Relaxed structures from a DFT study of one added water molecule (whole or as two hydroxyls) in amorphous InGaZnO4 (cooled at 270 K/ps)

They can include metastable forms and reference structures, such as a clean host or a free molecule. Learned potentials proposed many of the starting structures, and made any amorphous part.

A periodic cell (24 Ga, 24 In, 96 O and 24 Zn atoms), relaxed in r2SCAN:
168
Lattice="13.0612 0 0 0 13.0612 0 0 0 13.0612" pbc="T T T"
O 10.71 0.015 0.205
Ga 1.119 2.513 0.163
In 3.485 8.31 0.215
O 9.63 5.735 0.284
O 6.548 1.711 0.404
O 2.949 6.243 0.385
O 3.432 10.445 0.359
O 12.385 2.03 0.477
In 7.734 6.692 0.524
Ga 11.851 11.642 0.643
O 8.573 8.72 0.707
O 10.768 10.203 0.726
Ga 6.684 3.433 0.87
In 11.529 6.129 1.001
O 5.618 8.312 0.952
In 6.889 10.134 1.236
O 7.834 12.094 1.165
In 5.814 0.096 1.785
O 5.268 4.175 1.808
O 1.859 2.835 1.872
O 11.698 7.961 1.885
Ga 11.666 1.156 2.033
O 2.333 12.65 1.952
O 7.983 3.841 2.128
In 3.32 4.742 2.066
O 12.29 12.47 2.236
O 11.52 4.506 2.25
In 9.934 9.111 2.387
O 5.433 11.162 2.378
O 7.028 6.748 2.539
O 3.371 8.46 2.465
In 3.452 10.585 2.522
Ga 2.661 1.314 2.643
O 4.437 1.479 2.568
O 9.947 1.563 2.602
Zn 9.787 3.711 2.639
O 1.037 10.173 2.568
Zn 8.687 13.039 2.588
O 1.496 5.521 2.707
Ga 5.203 7.679 2.667
Ga 12.851 8.921 2.977
In 0.251 3.947 3.141
Zn 6.696 4.936 3.081
O 8.147 10.048 3.189
O 12.544 1.98 3.435
O 4.297 6.23 3.441
O 7.022 0.574 3.473
In 0.943 12.035 3.501
In 2.332 7.16 3.864
O 11.425 9.807 3.909
Zn 7.66 8.098 3.953
Zn 4.913 2.641 4.053
O 9.501 7.862 4.099
O 5.819 8.652 4.126
O 0.397 7.729 4.195
O 1.831 0.924 4.277
O 3.327 3.757 4.324
O 2.908 11.369 4.442
O 9.486 12.518 4.353
O 9.729 3.649 4.705
O 6.234 4.061 4.728
Zn 11.129 11.58 4.703
In 9.802 1.506 4.785
In 8.078 10.923 5.12
O 12.732 12.638 5.094
Ga 6.571 0.62 5.24
Ga 0.092 1.579 5.203
O 0.135 3.698 5.261
In 4.646 5.341 5.39
Ga 10.468 8.805 5.353
O 4.866 1.235 5.465
Zn 7.965 3.757 5.608
O 2.54 5.995 5.717
O 2.747 8.566 5.655
O 7.991 1.697 5.912
Zn 11.294 3.903 5.913
In 3.074 0.35 5.986
Zn 0.002 8.051 6.001
Ga 5.635 8.725 5.955
Ga 2.99 10.332 5.982
In 2.114 3.92 6.089
O 9.955 10.475 6.054
O 11.416 1.788 6.156
O 6.848 12.151 6.249
O 11.236 7.537 6.336
O 7.452 9.12 6.317
O 5.532 6.956 6.43
O 4.721 10.179 6.637
O 1.538 1.768 6.669
O 12.755 9.901 6.751
Zn 0.015 11.779 6.815
O 2.025 11.697 6.896
Ga 2.52 7.318 7.022
O 4.188 4.206 7.149
O 7.756 4.508 7.358
O 10.778 4.675 7.603
O 0.814 7.423 7.673
Zn 5.593 11.579 7.715
Zn 7.922 1.188 7.827
Zn 6.006 3.894 7.883
Zn 10.812 6.68 7.938
Zn 10.067 11.395 7.899
O 4.068 12.996 7.993
O 1.447 4.265 8.104
Ga 8.05 8.696 8.052
O 11.745 12.453 8.063
In 11.149 1.412 8.296
O 6.265 2.029 8.296
Zn 5.603 6.771 8.355
O 3.609 6.907 8.428
Ga 1.36 2.238 8.53
Ga 9.16 4.292 8.516
O 9.051 7.234 8.493
In 0.345 9.281 8.576
O 9.359 2.435 8.733
O 8.945 12.891 8.72
Zn 12.632 4.614 8.775
O 2.482 9.571 8.759
O 8.886 10.136 8.759
Ga 4.702 1.427 8.928
O 12.653 2.674 8.895
In 2.5 11.739 9.021
In 3.278 4.784 9.114
O 6.509 8.333 9.097
O 3.152 2.555 9.253
O 1.41 0.554 9.425
O 5.472 5.111 9.458
O 11.762 6.111 9.593
O 5.888 11.412 9.609
O 0.573 11.043 9.89
Zn 12.736 12.719 9.926
In 2.908 8.011 10.101
In 7.918 11.443 10.075
O 8.736 4.925 10.228
Zn 9.099 1.375 10.388
Zn 9.039 6.902 10.389
O 11.307 0.748 10.531
O 12.6 8.784 10.451
O 2.342 6.031 10.583
O 4.853 1.359 10.763
Zn 6.753 5.183 10.826
Zn 2.856 1.195 10.863
Ga 11.98 7.173 11.037
Ga 6.355 8.534 10.952
O 3.095 11.95 11.008
O 7.786 0.235 11.282
O 4.529 8.658 11.272
Ga 0.605 9.944 11.434
O 7.324 7.082 11.505
O 9.406 10.934 11.499
In 4.847 10.964 11.542
O 10.295 7.851 11.559
O 1.871 8.699 11.847
Ga 6.122 0.798 11.929
O 9.722 2.506 11.91
O 6.759 10.083 11.916
Ga 11.197 1.492 12.201
O 1.39 3.898 12.169
Zn 9.184 4.283 12.154
Ga 1.629 5.683 12.25
O 12.88 6.362 12.449
Ga 9.754 9.405 12.4
O 1.921 1.054 12.497
O 7.172 4.657 12.622
O 0.272 11.282 12.661
Zn 8.938 12.396 12.71
O 5.218 12.555 12.858
In 2.244 12.123 12.979

A periodic cell (24 Ga, 2 H, 24 In, 97 O and 24 Zn atoms), relaxed in r2SCAN:
171
Lattice="13.0612 0 0 0 13.0612 0 0 0 13.0612" pbc="T T T"
Ga 1.1 2.625 0.196
Ga 5.552 3.539 0.223
In 3.541 8.361 0.213
O 10.761 0.029 0.252
O 6.435 1.922 0.3
O 3.464 10.508 0.326
O 12.415 2.03 0.514
O 3.368 6.241 0.545
In 7.505 6.899 0.503
O 9.302 5.78 0.587
O 10.802 10.236 0.643
Ga 11.928 11.649 0.647
O 8.57 8.82 0.662
O 5.71 8.329 0.979
In 11.236 6.176 1.108
O 7.86 12.207 1.101
In 6.907 10.23 1.194
In 5.833 0.184 1.731
O 11.694 8.007 1.841
O 1.827 2.874 1.923
O 5.176 4.079 1.921
O 2.283 12.689 1.865
O 8.17 3.632 2.021
Ga 11.698 1.135 2.067
H 7.849 2.717 2.078
O 11.532 4.535 2.282
In 3.284 4.766 2.291
In 9.94 9.191 2.322
O 5.467 11.252 2.347
O 12.287 12.445 2.28
O 4.395 1.479 2.501
O 3.417 8.51 2.454
In 3.477 10.649 2.452
Ga 2.622 1.315 2.619
O 6.961 6.66 2.561
O 1.045 10.167 2.551
Zn 8.712 13.004 2.604
O 9.98 1.538 2.657
Ga 5.196 7.684 2.692
Zn 9.962 3.631 2.82
O 1.471 5.597 2.786
Zn 6.744 4.782 2.852
Ga 12.855 8.923 2.96
O 8.158 10.09 3.137
In 0.254 3.986 3.176
O 7.057 0.75 3.39
O 12.536 2.002 3.469
O 4.274 6.294 3.53
In 0.965 12.017 3.499
In 2.332 7.242 3.915
Zn 7.67 8.051 3.885
O 11.421 9.809 3.866
Zn 4.918 2.634 3.987
O 9.507 7.843 3.973
O 5.867 8.68 4.117
O 0.388 7.79 4.235
O 1.827 0.894 4.259
O 3.334 3.76 4.33
O 2.949 11.369 4.388
O 9.481 12.484 4.353
O 6.273 4.052 4.599
Zn 11.152 11.561 4.7
O 9.752 3.599 4.769
In 9.826 1.439 4.861
In 8.079 10.879 5.103
O 12.749 12.611 5.113
Ga 6.578 0.627 5.174
Ga 0.103 1.562 5.227
O 0.133 3.705 5.287
Ga 10.46 8.747 5.262
O 4.862 1.217 5.38
In 4.702 5.328 5.387
Zn 7.94 3.725 5.56
O 2.561 5.998 5.748
O 2.747 8.582 5.661
O 7.984 1.682 5.893
Ga 3.047 10.345 5.939
In 3.084 0.356 5.978
Zn 11.325 3.847 5.984
Zn 13.044 8.132 6.045
Ga 5.685 8.709 5.953
O 9.963 10.408 5.982
In 2.111 3.936 6.107
O 6.802 12.126 6.132
O 11.427 1.745 6.207
O 11.227 7.494 6.258
O 7.495 9.104 6.315
O 5.577 6.943 6.42
O 1.577 1.798 6.639
O 4.754 10.152 6.637
O 12.684 9.918 6.87
O 2.06 11.667 6.851
Zn 0.064 11.79 6.864
Ga 2.51 7.339 7.034
O 4.213 4.149 7.097
O 7.737 4.503 7.281
O 10.749 4.681 7.603
O 0.808 7.445 7.69
Zn 5.619 11.579 7.683
Zn 7.909 1.188 7.83
Zn 10.187 11.284 7.786
Zn 6.037 3.836 7.87
Zn 10.819 6.689 7.893
O 4.069 12.953 7.969
O 1.466 4.228 8.146
Ga 8.099 8.695 8.054
O 11.767 12.395 8.104
O 6.211 1.958 8.193
Zn 5.641 6.778 8.345
In 11.051 1.311 8.376
O 3.627 6.923 8.411
O 9.072 12.875 8.436
Ga 1.33 2.179 8.543
Ga 9.116 4.336 8.473
O 9.065 7.213 8.5
In 0.34 9.273 8.67
O 8.98 10.117 8.741
O 9.293 2.465 8.784
O 12.6 2.647 8.833
Zn 12.602 4.571 8.769
O 2.47 9.561 8.816
Ga 4.677 1.352 8.929
In 3.368 4.756 9.017
In 2.455 11.769 9.03
O 6.522 8.378 9.051
O 1.247 0.442 9.174
O 3.157 2.521 9.319
O 5.538 5.095 9.376
O 11.813 6.146 9.52
O 6.044 11.51 9.566
In 8.095 11.603 9.921
O 0.558 11.018 9.979
Zn 12.701 12.705 9.961
In 2.954 7.98 10.126
O 8.666 4.878 10.175
Zn 9.023 6.799 10.4
O 11.299 0.815 10.595
Zn 8.998 1.92 10.584
O 12.625 8.751 10.575
O 5.068 1.405 10.715
O 2.726 5.91 10.655
Zn 6.798 5.166 10.791
Ga 6.391 8.586 10.897
Ga 11.896 7.147 11.012
O 3.151 11.87 10.967
O 7.96 0.379 11.22
Zn 3.354 2.078 11.316
O 4.572 8.682 11.262
O 9.435 10.981 11.435
O 7.299 7.104 11.462
Ga 0.677 9.927 11.513
In 4.925 11 11.474
O 10.231 7.819 11.572
Ga 6.282 0.798 11.902
O 1.912 8.63 11.883
O 6.78 10.099 11.924
O 9.721 2.64 12.202
Ga 11.182 1.529 12.264
O 3.98 3.674 12.309
Ga 2.774 5.126 12.285
Ga 9.752 9.438 12.33
O 2.014 1.275 12.417
H 0.045 5.371 12.394
O 1.151 4.251 12.474
O 12.441 6.136 12.462
O 6.871 4.712 12.672
O 0.369 11.327 12.694
Zn 9.028 12.418 12.666
O 5.322 12.586 12.804
In 2.333 12.28 12.852
Zn 8.727 4.024 13.046

A periodic cell (24 Ga, 2 H, 24 In, 97 O and 24 Zn atoms), relaxed in HSE06:
171
Lattice="13.0612 0 0 0 13.0612 0 0 0 13.0612" pbc="T T T"
O 10.772 0.018 0.231
Ga 1.105 2.626 0.2
Ga 5.548 3.542 0.213
In 3.534 8.361 0.217
O 6.408 1.916 0.305
O 3.443 10.504 0.338
O 12.418 2.03 0.513
O 3.349 6.247 0.541
In 7.519 6.9 0.504
O 9.312 5.785 0.563
Ga 11.932 11.644 0.649
O 8.569 8.819 0.677
O 10.803 10.232 0.658
O 5.707 8.333 0.986
In 11.233 6.173 1.106
O 7.86 12.193 1.118
In 6.902 10.23 1.197
In 5.821 0.177 1.737
O 1.831 2.871 1.925
O 5.16 4.086 1.902
O 11.671 7.993 1.858
O 2.276 12.697 1.863
H 7.863 2.729 2.03
O 8.185 3.639 2.002
Ga 11.714 1.139 2.07
O 11.538 4.547 2.286
In 3.29 4.778 2.298
In 9.934 9.19 2.334
O 5.46 11.246 2.333
O 12.299 12.456 2.268
In 3.482 10.638 2.447
O 4.394 1.467 2.522
O 6.959 6.648 2.54
O 3.411 8.508 2.455
O 1.005 10.174 2.534
Ga 2.621 1.313 2.624
Zn 8.704 13.005 2.62
O 9.998 1.53 2.669
Ga 5.192 7.685 2.687
Zn 9.968 3.625 2.821
Zn 6.735 4.765 2.834
O 1.486 5.591 2.805
Ga 12.84 8.921 2.958
In 0.259 3.997 3.169
O 8.161 10.088 3.15
O 7.042 0.728 3.393
O 12.56 2.014 3.457
O 4.273 6.299 3.53
In 0.969 12.01 3.49
In 2.335 7.247 3.92
Zn 7.666 8.029 3.868
O 11.407 9.803 3.87
Zn 4.906 2.624 4.014
O 9.502 7.848 3.982
O 5.87 8.665 4.113
O 0.405 7.811 4.232
O 1.837 0.883 4.267
O 3.34 3.771 4.34
O 2.928 11.337 4.36
O 9.483 12.492 4.37
O 6.269 4.061 4.594
Zn 11.151 11.557 4.704
O 9.748 3.587 4.767
In 9.826 1.439 4.865
In 8.085 10.868 5.107
O 12.757 12.61 5.101
Ga 6.577 0.605 5.173
Ga 0.118 1.567 5.207
O 0.146 3.714 5.271
Ga 10.447 8.752 5.266
O 4.862 1.192 5.394
In 4.703 5.334 5.383
Zn 7.932 3.714 5.56
O 2.568 6.007 5.745
O 2.741 8.586 5.666
O 7.983 1.665 5.886
Ga 5.689 8.71 5.943
Ga 3.047 10.348 5.923
In 3.079 0.372 6.002
Zn 11.328 3.86 5.963
Zn 13.046 8.153 6.045
O 9.957 10.412 5.99
In 2.112 3.956 6.099
O 6.803 12.105 6.121
O 11.441 1.756 6.185
O 11.233 7.517 6.262
O 7.491 9.104 6.322
O 5.561 6.949 6.416
O 1.588 1.817 6.63
O 4.75 10.149 6.619
O 2.08 11.677 6.844
O 12.706 9.937 6.89
Zn 0.065 11.807 6.865
Ga 2.515 7.341 7.031
O 4.22 4.171 7.093
O 7.754 4.47 7.29
O 10.763 4.674 7.601
O 0.82 7.461 7.684
Zn 5.608 11.565 7.687
Zn 7.913 1.199 7.828
Zn 10.142 11.322 7.802
Zn 6.039 3.84 7.883
Zn 10.807 6.684 7.882
O 4.065 12.955 7.986
O 1.492 4.242 8.131
Ga 8.093 8.701 8.062
O 11.738 12.443 8.081
O 6.21 1.962 8.217
Zn 5.627 6.794 8.342
In 11.107 1.368 8.352
O 3.616 6.937 8.419
Ga 1.359 2.185 8.536
Ga 9.133 4.319 8.478
O 9.067 7.228 8.494
O 9.006 12.859 8.49
In 0.358 9.273 8.67
O 9.334 2.448 8.771
O 12.642 2.668 8.846
Zn 12.632 4.595 8.772
O 8.963 10.119 8.752
Ga 4.68 1.35 8.941
O 2.468 9.572 8.852
In 3.376 4.769 9.008
In 2.451 11.771 9.04
O 1.244 0.438 9.14
O 6.528 8.37 9.072
O 3.163 2.526 9.318
O 5.534 5.106 9.374
O 11.818 6.156 9.519
O 6.025 11.476 9.579
In 8.063 11.577 9.943
Zn 12.687 12.711 9.932
O 0.544 11.025 9.97
In 2.955 7.979 10.137
O 8.674 4.893 10.16
Zn 9.026 6.812 10.391
O 11.297 0.844 10.584
Zn 9.063 1.803 10.557
O 2.73 5.907 10.649
O 12.652 8.745 10.566
O 5.051 1.37 10.726
Zn 6.81 5.175 10.781
Ga 6.378 8.581 10.914
Ga 11.902 7.154 11.008
O 3.129 11.842 10.984
O 7.943 0.351 11.239
Zn 3.353 2.085 11.323
O 4.562 8.672 11.273
O 7.303 7.112 11.477
Ga 0.689 9.933 11.5
In 4.912 11.002 11.484
O 9.402 10.956 11.452
O 10.242 7.832 11.563
Ga 6.276 0.791 11.914
O 1.918 8.635 11.883
O 6.749 10.09 11.943
O 9.724 2.627 12.173
Ga 11.187 1.532 12.268
O 3.979 3.683 12.3
Ga 2.769 5.129 12.282
Ga 9.755 9.43 12.349
O 2.011 1.271 12.422
H 0.039 5.384 12.401
O 1.152 4.253 12.485
O 12.433 6.139 12.464
O 6.87 4.699 12.657
O 0.365 11.321 12.687
Zn 9.025 12.402 12.679
O 5.325 12.575 12.813
In 2.316 12.275 12.861
Zn 8.736 4.031 13

A periodic cell (24 Ga, 24 In, 96 O and 24 Zn atoms), relaxed in HSE06:
168
Lattice="13.0612 0 0 0 13.0612 0 0 0 13.0612" pbc="T T T"
Ga 1.122 2.508 0.171
In 3.471 8.325 0.224
O 10.709 13.06 0.189
O 9.658 5.72 0.26
O 6.53 1.712 0.408
O 2.935 6.262 0.39
O 3.403 10.453 0.372
O 12.387 2.013 0.474
In 7.785 6.662 0.52
Ga 11.849 11.636 0.645
O 8.571 8.709 0.716
O 10.766 10.197 0.727
Ga 6.682 3.434 0.86
In 11.538 6.126 0.996
O 5.573 8.362 0.974
In 6.874 10.138 1.235
O 7.831 12.083 1.177
In 5.803 0.098 1.789
O 5.25 4.182 1.767
O 1.864 2.834 1.875
O 11.686 7.948 1.889
Ga 11.679 1.158 2.038
O 2.316 12.66 1.95
O 7.981 3.861 2.111
In 3.323 4.764 2.054
O 11.532 4.514 2.249
O 12.287 12.473 2.23
In 9.93 9.108 2.383
O 5.421 11.17 2.369
O 7.013 6.747 2.493
O 3.348 8.464 2.482
In 3.453 10.582 2.519
Ga 2.658 1.313 2.649
O 4.432 1.473 2.584
O 9.965 1.56 2.617
Zn 9.785 3.706 2.647
O 1.003 10.181 2.557
Zn 8.678 13.043 2.599
O 1.515 5.51 2.729
Ga 5.182 7.691 2.664
Ga 12.84 8.916 2.971
In 0.257 3.952 3.137
Zn 6.661 4.936 3.051
O 8.148 10.042 3.195
O 12.573 1.985 3.423
O 4.295 6.232 3.437
O 7.01 0.574 3.468
In 0.944 12.029 3.491
In 2.327 7.16 3.875
Zn 7.655 8.081 3.906
O 11.409 9.796 3.901
Zn 4.894 2.629 4.084
O 9.493 7.857 4.084
O 5.821 8.636 4.126
O 0.405 7.745 4.194
O 1.84 0.913 4.289
O 3.331 3.764 4.355
O 2.89 11.345 4.421
O 9.483 12.523 4.364
O 9.724 3.633 4.706
O 6.226 4.079 4.716
Zn 11.126 11.572 4.691
In 9.802 1.5 4.793
In 8.086 10.905 5.121
O 12.738 12.63 5.081
Ga 6.572 0.595 5.234
Ga 0.105 1.58 5.188
O 0.146 3.7 5.249
Ga 10.453 8.797 5.338
In 4.641 5.344 5.392
O 4.867 1.203 5.473
Zn 7.95 3.748 5.599
O 2.545 6.004 5.719
O 2.725 8.573 5.668
O 7.987 1.681 5.903
Zn 11.297 3.905 5.899
In 3.069 0.362 6.007
Zn 0.002 8.078 6.003
Ga 5.647 8.721 5.95
Ga 2.995 10.334 5.967
O 9.952 10.468 6.047
O 11.428 1.79 6.138
In 2.11 3.938 6.09
O 6.847 12.125 6.228
O 11.238 7.55 6.326
O 7.449 9.12 6.332
O 5.511 6.961 6.433
O 4.719 10.17 6.624
O 1.549 1.78 6.668
O 12.762 9.914 6.783
Zn 0.022 11.787 6.811
O 2.047 11.702 6.895
Ga 2.521 7.322 7.026
O 4.194 4.228 7.154
O 7.766 4.483 7.358
O 10.787 4.672 7.598
O 0.82 7.437 7.671
Zn 5.586 11.564 7.714
Zn 7.927 1.212 7.827
Zn 6.008 3.899 7.901
Zn 10.806 6.681 7.922
Zn 10.06 11.411 7.9
O 11.739 12.485 8.05
O 4.07 12.993 8.009
O 1.466 4.271 8.1
Ga 8.048 8.706 8.066
In 11.185 1.442 8.281
O 6.26 2.032 8.309
Zn 5.588 6.791 8.361
O 3.598 6.918 8.44
Ga 1.385 2.246 8.527
Ga 9.173 4.279 8.508
O 9.057 7.253 8.493
In 0.366 9.279 8.584
O 9.39 2.425 8.716
O 8.918 12.892 8.735
Zn 12.647 4.625 8.781
O 2.485 9.576 8.796
O 8.877 10.153 8.757
Ga 4.705 1.423 8.939
O 12.682 2.682 8.893
In 2.502 11.736 9.03
In 3.288 4.793 9.109
O 6.524 8.324 9.128
O 3.164 2.564 9.259
O 1.429 0.557 9.417
O 5.47 5.122 9.462
O 11.767 6.121 9.588
O 5.892 11.39 9.616
O 0.573 11.046 9.887
Zn 12.746 12.729 9.906
In 2.913 8.008 10.118
In 7.912 11.449 10.073
O 8.741 4.925 10.21
Zn 9.135 1.332 10.373
Zn 9.04 6.904 10.383
O 12.617 8.785 10.448
O 11.322 0.759 10.524
O 2.359 6.025 10.589
O 4.855 1.34 10.768
Zn 6.758 5.191 10.826
Zn 2.861 1.189 10.871
Ga 11.981 7.181 11.032
Ga 6.347 8.53 10.981
O 3.089 11.934 11.018
O 7.784 0.23 11.287
O 4.523 8.655 11.284
Ga 0.613 9.948 11.429
O 7.328 7.083 11.526
O 9.368 10.911 11.507
In 4.844 10.969 11.548
O 10.299 7.859 11.551
O 1.874 8.703 11.848
Ga 6.126 0.791 11.936
O 9.732 2.489 11.895
O 6.729 10.076 11.945
Zn 9.19 4.267 12.122
Ga 11.197 1.478 12.203
O 1.375 3.908 12.198
Ga 1.629 5.687 12.249
O 12.877 6.368 12.444
Ga 9.747 9.397 12.409
O 1.92 1.051 12.5
O 7.187 4.645 12.613
O 0.268 11.277 12.659
Zn 8.925 12.382 12.716
O 5.228 12.548 12.861
In 2.227 12.123 12.986

A periodic cell (24 Ga, 2 H, 24 In, 97 O and 24 Zn atoms), relaxed in r2SCAN:
171
Lattice="13.0612 0 0 0 13.0612 0 0 0 13.0612" pbc="T T T"
O 10.727 0.036 0.232
Ga 1.151 2.515 0.216
In 3.505 8.355 0.249
O 9.635 5.742 0.327
O 6.553 1.736 0.42
O 2.941 6.319 0.427
O 3.453 10.484 0.373
O 12.412 2.056 0.489
In 7.742 6.707 0.544
O 8.583 8.735 0.73
O 10.782 10.218 0.742
Ga 11.862 11.659 0.67
Ga 6.684 3.46 0.89
O 5.627 8.338 0.982
In 11.519 6.134 1.071
O 7.846 12.114 1.179
In 6.904 10.151 1.257
In 5.831 0.119 1.8
O 5.269 4.199 1.827
O 1.867 2.829 1.929
O 11.713 7.981 1.905
O 2.35 12.663 1.975
Ga 11.687 1.182 2.059
In 3.325 4.772 2.069
O 7.981 3.847 2.16
O 11.536 4.501 2.3
O 12.313 12.496 2.253
In 9.949 9.131 2.407
O 5.448 11.188 2.392
O 3.386 8.49 2.507
In 3.472 10.611 2.547
O 4.457 1.494 2.597
O 9.964 1.575 2.621
O 7.03 6.758 2.559
O 1.044 10.191 2.579
Zn 8.701 13.053 2.607
Ga 2.684 1.319 2.688
Zn 9.788 3.717 2.666
O 1.508 5.534 2.733
Ga 5.208 7.695 2.695
Ga 12.868 8.934 3
Zn 6.695 4.949 3.109
In 0.277 3.959 3.2
O 8.161 10.062 3.202
O 7.035 0.58 3.493
O 12.557 1.992 3.474
O 4.303 6.243 3.471
In 0.953 12.043 3.526
In 2.348 7.169 3.907
O 11.44 9.817 3.932
Zn 7.675 8.105 3.964
Zn 4.915 2.648 4.095
O 9.515 7.874 4.111
O 5.838 8.676 4.141
O 0.41 7.739 4.216
O 1.844 0.912 4.306
O 3.332 3.76 4.375
O 9.5 12.525 4.369
O 2.919 11.366 4.471
O 9.748 3.65 4.727
Zn 11.137 11.586 4.729
In 9.82 1.51 4.808
O 6.242 4.067 4.755
In 8.089 10.928 5.134
O 12.741 12.636 5.122
Ga 0.107 1.582 5.24
Ga 6.581 0.62 5.26
O 0.16 3.706 5.315
In 4.646 5.335 5.428
Ga 10.484 8.807 5.374
O 4.872 1.225 5.494
Zn 7.982 3.756 5.619
O 2.736 8.552 5.709
O 2.543 5.991 5.757
O 8.005 1.694 5.928
Zn 11.31 3.908 5.942
In 3.081 0.333 6.011
Zn 0.016 8.041 6.027
Ga 5.649 8.733 5.969
Ga 2.992 10.317 6.005
O 9.963 10.477 6.071
O 11.428 1.79 6.184
In 2.147 3.92 6.17
O 7.463 9.128 6.336
O 6.855 12.146 6.263
O 5.524 6.97 6.44
O 11.243 7.528 6.35
O 1.534 1.753 6.686
O 4.724 10.173 6.66
O 12.744 9.885 6.795
Zn 0.01 11.761 6.839
O 2.019 11.679 6.909
Ga 2.529 7.292 7.083
O 4.198 4.204 7.2
O 7.789 4.493 7.367
O 10.8 4.675 7.631
O 0.808 7.399 7.701
Zn 5.608 11.563 7.733
Zn 7.942 1.194 7.843
Zn 6.032 3.892 7.889
Zn 10.069 11.399 7.911
Zn 10.816 6.675 7.957
O 4.075 12.946 8.008
Ga 8.062 8.708 8.071
O 11.742 12.453 8.081
O 1.503 4.253 8.196
In 11.165 1.42 8.32
O 6.274 2.015 8.302
Zn 5.616 6.805 8.362
Ga 1.356 2.212 8.542
Ga 9.179 4.296 8.543
O 3.621 6.888 8.493
O 9.055 7.242 8.507
In 0.326 9.245 8.616
O 8.953 12.891 8.736
O 9.373 2.436 8.758
Zn 12.685 4.639 8.804
O 2.469 9.552 8.783
O 8.902 10.141 8.786
Ga 4.719 1.385 8.917
O 12.664 2.686 8.925
In 2.479 11.703 9.026
O 6.517 8.372 9.115
O 3.149 2.438 9.205
In 3.349 4.747 9.271
O 1.361 0.506 9.414
O 5.57 5.154 9.406
O 11.762 6.107 9.62
O 5.902 11.453 9.637
O 0.562 11.015 9.92
Zn 12.702 12.678 9.944
In 2.897 8.013 10.142
In 7.934 11.455 10.095
O 8.752 4.931 10.252
Zn 9.118 1.393 10.414
Zn 9.017 6.906 10.399
O 12.596 8.768 10.504
O 11.305 0.748 10.555
O 2.208 6.085 10.595
Zn 2.829 1.078 10.808
O 4.884 1.436 10.785
Zn 6.728 5.188 10.865
Ga 6.357 8.553 10.97
O 3.106 11.997 11.008
Ga 11.954 7.16 11.071
H 4.402 3.068 11.214
O 7.808 0.252 11.304
O 4.529 8.693 11.289
O 4.042 3.974 11.37
O 7.315 7.097 11.529
Ga 0.593 9.94 11.476
O 9.422 10.948 11.52
O 10.275 7.853 11.577
In 4.858 10.986 11.559
H 3.163 3.859 11.835
Ga 6.149 0.816 11.946
O 9.746 2.526 11.936
O 1.873 8.72 11.901
O 6.769 10.101 11.935
Ga 11.213 1.504 12.222
Zn 9.196 4.304 12.168
O 1.597 3.962 12.344
Ga 1.602 5.794 12.306
Ga 9.759 9.415 12.418
O 1.949 1.083 12.493
O 12.841 6.34 12.492
O 7.195 4.675 12.646
O 0.28 11.307 12.68
Zn 8.958 12.41 12.731
O 5.228 12.583 12.862
In 2.247 12.145 13.004
